Relaxed structures: Pnma LaLuO3(100) on F-43m GaAs(110)

1 cell of LaLuO3(100) on 2 of GaAs(110), with [001] along [001]; the film is strained by −2.2% and −3.7% in the plane and +2.6% along its normal. The learned potential PET-MAD placed the film on the substrate, for up to three pairs of terminations. DFT then relaxed up to 6 Å on each side of the interface, with the rest of the substrate held and the rest of the film rigid, and the same atoms of each slab alone.

The strained slab of Pnma LaLuO3(100) alone (14 La, 14 Lu and 42 O atoms), relaxed in r2SCAN+rVV10:
70
Lattice="0 5.6497 0 -7.9899 0 0 0 0 33.6" pbc="T T F"
O -3.85 0.749 6.775
O -0.123 0.749 6.776
O -1.986 3.409 7.21
La -5.982 5.639 7.364
O -5.981 2.345 7.728
Lu -3.881 2.649 7.7
Lu -0.092 2.648 7.702
La -1.987 5.578 7.873
O -7.501 4.439 8.875
O -4.462 4.44 8.874
O -3.545 1.73 9.53
O -0.428 1.729 9.532
La -5.98 2.904 10.303
O -1.987 4.912 10.358
Lu -7.988 5.587 10.675
Lu -3.976 5.589 10.674
O -5.983 0.625 10.927
La -1.987 2.704 11.076
O -7.503 3.866 11.902
O -4.456 3.868 11.902
O -3.515 1.031 12.544
O -0.474 1.023 12.546
O -1.982 3.467 13.431
La -5.976 5.526 13.386
Lu -7.975 2.783 13.741
Lu -3.981 2.782 13.741
La -1.984 0.042 14.093
O -5.979 2.101 14.054
O -7.487 4.545 14.93
O -4.442 4.537 14.93
O -3.495 1.721 15.606
O -0.451 1.713 15.605
La -5.979 2.868 16.444
O -1.983 4.927 16.482
Lu -7.974 5.608 16.794
Lu -3.98 5.607 16.794
O -5.977 0.645 17.108
La -1.983 2.699 17.149
O -4.469 3.849 17.991
O -7.508 3.857 17.992
O -3.515 1.031 18.655
O -0.474 1.023 18.656
O -1.982 3.467 19.542
La -5.976 5.526 19.496
Lu -7.975 2.783 19.852
Lu -3.981 2.782 19.852
La -1.984 0.042 20.204
O -5.979 2.101 20.165
O -7.487 4.545 21.041
O -4.442 4.537 21.041
O -3.495 1.721 21.717
O -0.451 1.713 21.716
La -5.972 2.866 22.515
O -1.975 4.932 22.627
Lu -7.962 5.628 22.931
Lu -3.979 5.628 22.93
O -5.97 0.665 23.26
La -1.974 2.666 23.312
O -7.518 3.815 24.06
O -4.425 3.82 24.065
O -3.469 1.11 24.74
O -0.479 1.108 24.741
La -5.97 5.62 25.742
O -1.974 3.285 25.803
Lu -7.863 2.908 25.913
Lu -4.077 2.909 25.915
La -1.975 5.568 26.271
O -5.969 2.125 26.401
O -7.83 4.816 26.85
O -4.111 4.816 26.855
